Relaxed crystal structures

CsHS2O7 (P-1), relaxed in r2SCAN:
{"group": "P-1", "cell": {"a": 5.421, "b": 7.992, "c": 8.813, "alpha": 93.7, "beta": 103.44, "gamma": 106.06}, "sites": [["Cs", "2i", 0.2017, 0.3118, 0.1364], ["H", "2i", 0.1857, 0.8901, 0.3452], ["S", "2i", 0.1502, 0.3055, 0.6175], ["S", "2i", 0.4818, 0.1384, 0.8208], ["O", "2i", 0.1005, 0.8534, 0.4338], ["O", "2i", 0.1566, 0.4049, 0.7605], ["O", "2i", 0.1841, 0.389, 0.4831], ["O", "2i", 0.2397, 0.0319, 0.8489], ["O", "2i", 0.3525, 0.9588, 0.2281], ["O", "2i", 0.3734, 0.7084, 0.064], ["O", "2i", 0.39, 0.2203, 0.6522]]}

CsH2AsO4 (Fdd2), relaxed in r2SCAN:
{"group": "Fdd2", "cell": {"a": 11.172, "b": 11.624, "c": 7.885}, "sites": [["Cs", "8a", 0, 0, 0.52], ["As", "8a", 0, 0, 0.0007], ["O", "16b", 0.1193, -0.0266, 0.136], ["O", "16b", 0.0269, 0.1186, -0.1104], ["H", "16b", 0.1786, 0.0409, 0.1363]]}

CsSiH3 (R3m), relaxed in r2SCAN:
{"group": "R3m", "cell": {"a": 5.299, "c": 14.802}, "sites": [["Cs", "3a", 0, 0, 0], ["Si", "3a", 0, 0, 0.5076], ["H", "9b", 0.1417, -0.1417, 0.453]]}

CsNb2O5(OH) (Cc), relaxed in r2SCAN:
{"group": "Cc", "cell": {"a": 10.786, "b": 10.693, "c": 7.514, "beta": 136.11}, "sites": [["Cs", "4a", 0.49, 0.1546, 0.23], ["Nb", "4a", 0.0509, 1.0048, 0.0088], ["Nb", "4a", 0.7962, 0.253, 0.0437], ["O", "4a", 0.8275, 0.1197, 0.859], ["O", "4a", 0.2257, 0.1248, 0.6446], ["O", "4a", 0.8441, 0.1228, 0.2546], ["O", "4a", 0.2045, 0.13, 0.247], ["O", "4a", 0.0276, 0.3084, 0.2442], ["O", "4a", 0.0371, 0.9408, 0.2601], ["H", "4a", 0.7319, 0.0602, 0.7735]]}

CsTa2O5(OH) (Cc), relaxed in r2SCAN:
{"group": "Cc", "cell": {"a": 10.723, "b": 10.71, "c": 7.456, "beta": 136.09}, "sites": [["Cs", "4a", 0.49, 0.1576, 0.23], ["Ta", "4a", 0.0489, -0.0037, 0.0203], ["Ta", "4a", 0.7898, 0.2546, 0.0287], ["O", "4a", 0.8285, 0.1188, 0.8574], ["O", "4a", 0.2293, 0.1263, 0.6488], ["O", "4a", 0.8478, 0.1235, 0.2566], ["O", "4a", 0.2089, 0.1288, 0.2496], ["O", "4a", 0.0313, 0.3072, 0.2447], ["O", "4a", 0.0392, 0.9428, 0.2631], ["H", "4a", 0.7287, 0.062, 0.7648]]}

CsTa2HO5 (I41md), relaxed in r2SCAN:
{"group": "I4_1md", "cell": {"a": 7.4, "c": 10.339}, "sites": [["Cs", "4a", 0, 0, 0], ["Ta", "8b", 0, 0.2434, 0.6154], ["O", "4a", 0, 0, 0.6795], ["O", "16c", 0.1779, 0.1936, 0.4749], ["H", "4a", 0, 0, 0.2989]]}

CsNb2HO5 (I41md), relaxed in r2SCAN:
{"group": "I4_1md", "cell": {"a": 7.428, "c": 10.374}, "sites": [["Cs", "4a", 0, 0, 0], ["Nb", "8b", 0, 0.2467, 0.6167], ["O", "4a", 0, 0, 0.6731], ["O", "16c", 0.1767, 0.1935, 0.4676], ["H", "4a", 0, 0, 0.2921]]}

CsNb2HO5 (Imm2), no spin, relaxed in r2SCAN:
{"group": "Imm2", "cell": {"a": 7.462, "b": 7.454, "c": 10.456}, "sites": [["Cs", "2a", 0, 0, 0.99], ["Cs", "2b", 0, 0.5, 0.2371], ["Nb", "4d", 0, 0.2666, 0.6084], ["Nb", "4c", 0.2538, 0, 0.365], ["H", "2a", 0, 0, 0.2882], ["H", "2a", 0, 0, 0.6591], ["O", "2b", 0, 0.5, 0.9172], ["O", "2b", 0, 0.5, 0.5321], ["O", "8e", 0.1794, 0.1845, 0.4715], ["O", "8e", 0.19, 0.3126, 0.7216]]}

CsNb2HO5 (Pna21), no spin, relaxed in r2SCAN:
{"group": "Pna2_1", "cell": {"a": 7.342, "b": 10.47, "c": 7.45}, "sites": [["Cs", "4a", -0.0077, 0.3715, 0.735], ["Nb", "4a", 0.9825, 0.9888, 0.4954], ["Nb", "4a", 0.2246, 0.2742, 0.2514], ["H", "4a", 0.1656, 0.1336, 0.4398], ["O", "4a", 0.7919, 0.1047, 0.0743], ["O", "4a", 0.8047, 0.1228, 0.4526], ["O", "4a", 0.1832, 0.1364, 0.0713], ["O", "4a", 0.9791, 0.3115, 0.2754], ["O", "4a", 0.0015, 0.9384, 0.2584]]}

CsNb2HO5 (Pna21), relaxed in r2SCAN:
{"group": "Pna2_1", "cell": {"a": 7.341, "b": 10.471, "c": 7.45}, "sites": [["Cs", "4a", -0.0079, 0.3715, 0.735], ["Nb", "4a", 0.9824, 0.9889, 0.4956], ["Nb", "4a", 0.2248, 0.2742, 0.2515], ["H", "4a", 0.1657, 0.1336, 0.4401], ["O", "4a", 0.7919, 0.1047, 0.0745], ["O", "4a", 0.8047, 0.1228, 0.4528], ["O", "4a", 0.1832, 0.1364, 0.0714], ["O", "4a", 0.9791, 0.3115, 0.2756], ["O", "4a", 0.0015, 0.9384, 0.2586]]}

CsNb2HO5 (Pna21), relaxed in PBE0:
{"group": "Pna2_1", "cell": {"a": 7.343, "b": 10.449, "c": 7.445}, "sites": [["Cs", "4a", -0.0079, 0.372, 0.735], ["Nb", "4a", 0.9805, 0.9896, 0.501], ["Nb", "4a", 0.2281, 0.2728, 0.2558], ["H", "4a", 0.1687, 0.1313, 0.4479], ["O", "4a", 0.7965, 0.1073, 0.0815], ["O", "4a", 0.8088, 0.1253, 0.4591], ["O", "4a", 0.1863, 0.133, 0.0812], ["O", "4a", 0.9852, 0.3109, 0.2802], ["O", "4a", -0.0007, 0.9385, 0.2673]]}

CsNb2HO5 (I41md), relaxed in PBE0:
{"group": "I4_1md", "cell": {"a": 7.422, "c": 10.362}, "sites": [["Cs", "4a", 0, 0, 0], ["Nb", "8b", 0, 0.2466, 0.6158], ["O", "4a", 0, 0, 0.6696], ["O", "16c", 0.1769, 0.1916, 0.4654], ["H", "4a", 0, 0, 0.289]]}

CsNb2HO5 (P41212), no spin, relaxed in r2SCAN:
{"group": "P4_12_12", "cell": {"a": 7.348, "c": 10.556}, "sites": [["Cs", "4a", 0.7422, 0.7422, 0], ["Nb", "8b", 0.2429, 0.4716, 0.1518], ["H", "4a", 0.4159, 0.4159, 0], ["O", "4a", 0.0421, 0.0421, 0], ["O", "8b", 0.4189, 0.0376, -0.0289], ["O", "8b", 0.2558, 0.2202, 0.1835]]}

CsOH (Cmc21), relaxed in r2SCAN:
{"group": "Cmc2_1", "cell": {"a": 4.334, "b": 11.421, "c": 4.494}, "sites": [["Cs", "4a", 0, 0.1384, 0.25], ["O", "4a", 0, 0.406, 0.2193], ["H", "4a", 0, 0.4652, 0.3742]]}

CsNb2HO5 (P41), relaxed in r2SCAN:
{"group": "P4_1", "cell": {"a": 10.463, "c": 10.405}, "sites": [["Cs", "4a", 0.2425, -0.0051, 0.4753], ["Cs", "4a", 0.7496, 0.5025, 0.493], ["Nb", "4a", 0.1225, 0.1289, 0.0926], ["Nb", "4a", 0.3653, 0.8464, 0.1134], ["Nb", "4a", 0.8996, 0.3973, 0.1235], ["Nb", "4a", 0.6136, 0.3675, 0.8766], ["H", "4a", 0.2426, -0.0044, 0.168], ["H", "4a", 0.7594, 0.3294, -0.0006], ["O", "4a", 0.261, -0.0032, 0.7954], ["O", "4a", 0.441, -0.0235, -0.0072], ["O", "4a", 0.0638, -0.001, -0.015], ["O", "4a", 0.2606, 0.181, -0.011], ["O", "4a", 0.2351, 0.8077, -0.0035], ["O", "4a", 0.7465, 0.7018, 0.0077], ["O", "4a", 0.9352, 0.5201, -0.003], ["O", "4a", 0.5687, 0.4809, 0.023], ["O", "4a", 0.7685, 0.5182, 0.1972], ["O", "4a", 0.7269, 0.5133, 0.8141]]}

CsNb2HO5 (P2), relaxed in r2SCAN:
{"group": "P2", "cell": {"a": 12.905, "b": 3.961, "c": 12.872, "beta": 89.71}, "sites": [["Cs", "1a", 0, 0.02, 0], ["Cs", "2e", 0.1856, 0.0131, 0.6833], ["Cs", "2e", 0.3191, 0.0208, 0.185], ["Nb", "1b", 0, 0.4852, 0.5], ["Nb", "1c", 0.5, 0.5518, 0], ["Nb", "2e", 0.0587, 0.5408, 0.2137], ["Nb", "2e", 0.7831, 0.5368, 0.0571], ["Nb", "2e", 0.4501, 0.5373, 0.708], ["Nb", "2e", 0.7065, 0.5394, 0.5503], ["H", "1b", 0, -0.0058, 0.5], ["H", "2e", 0.2977, 0.5031, 0.8044], ["H", "2e", 0.1972, 0.5071, 0.3001], ["O", "1c", 0.5, 0.0062, 0], ["O", "2e", 0.3471, 0.5001, 0.0006], ["O", "2e", 1.0008, 0.4967, 0.3514], ["O", "2e", 0.1486, 0.4959, 0.4993], ["O", "2e", 0.4991, 0.5013, 0.8462], ["O", "2e", 0.1473, 0.5054, 0.0772], ["O", "2e", 0.9263, 0.5082, 0.15], ["O", "2e", 0.3518, 0.5028, 0.5807], ["O", "2e", 0.5807, 0.5021, 0.6438], ["O", "2e", 0.076, 0.0024, 0.2174], ["O", "2e", 0.7864, 0, 0.0768], ["O", "2e", 0.4297, -0.0021, 0.7094], ["O", "2e", 0.7144, -0.0012, 0.5677]]}
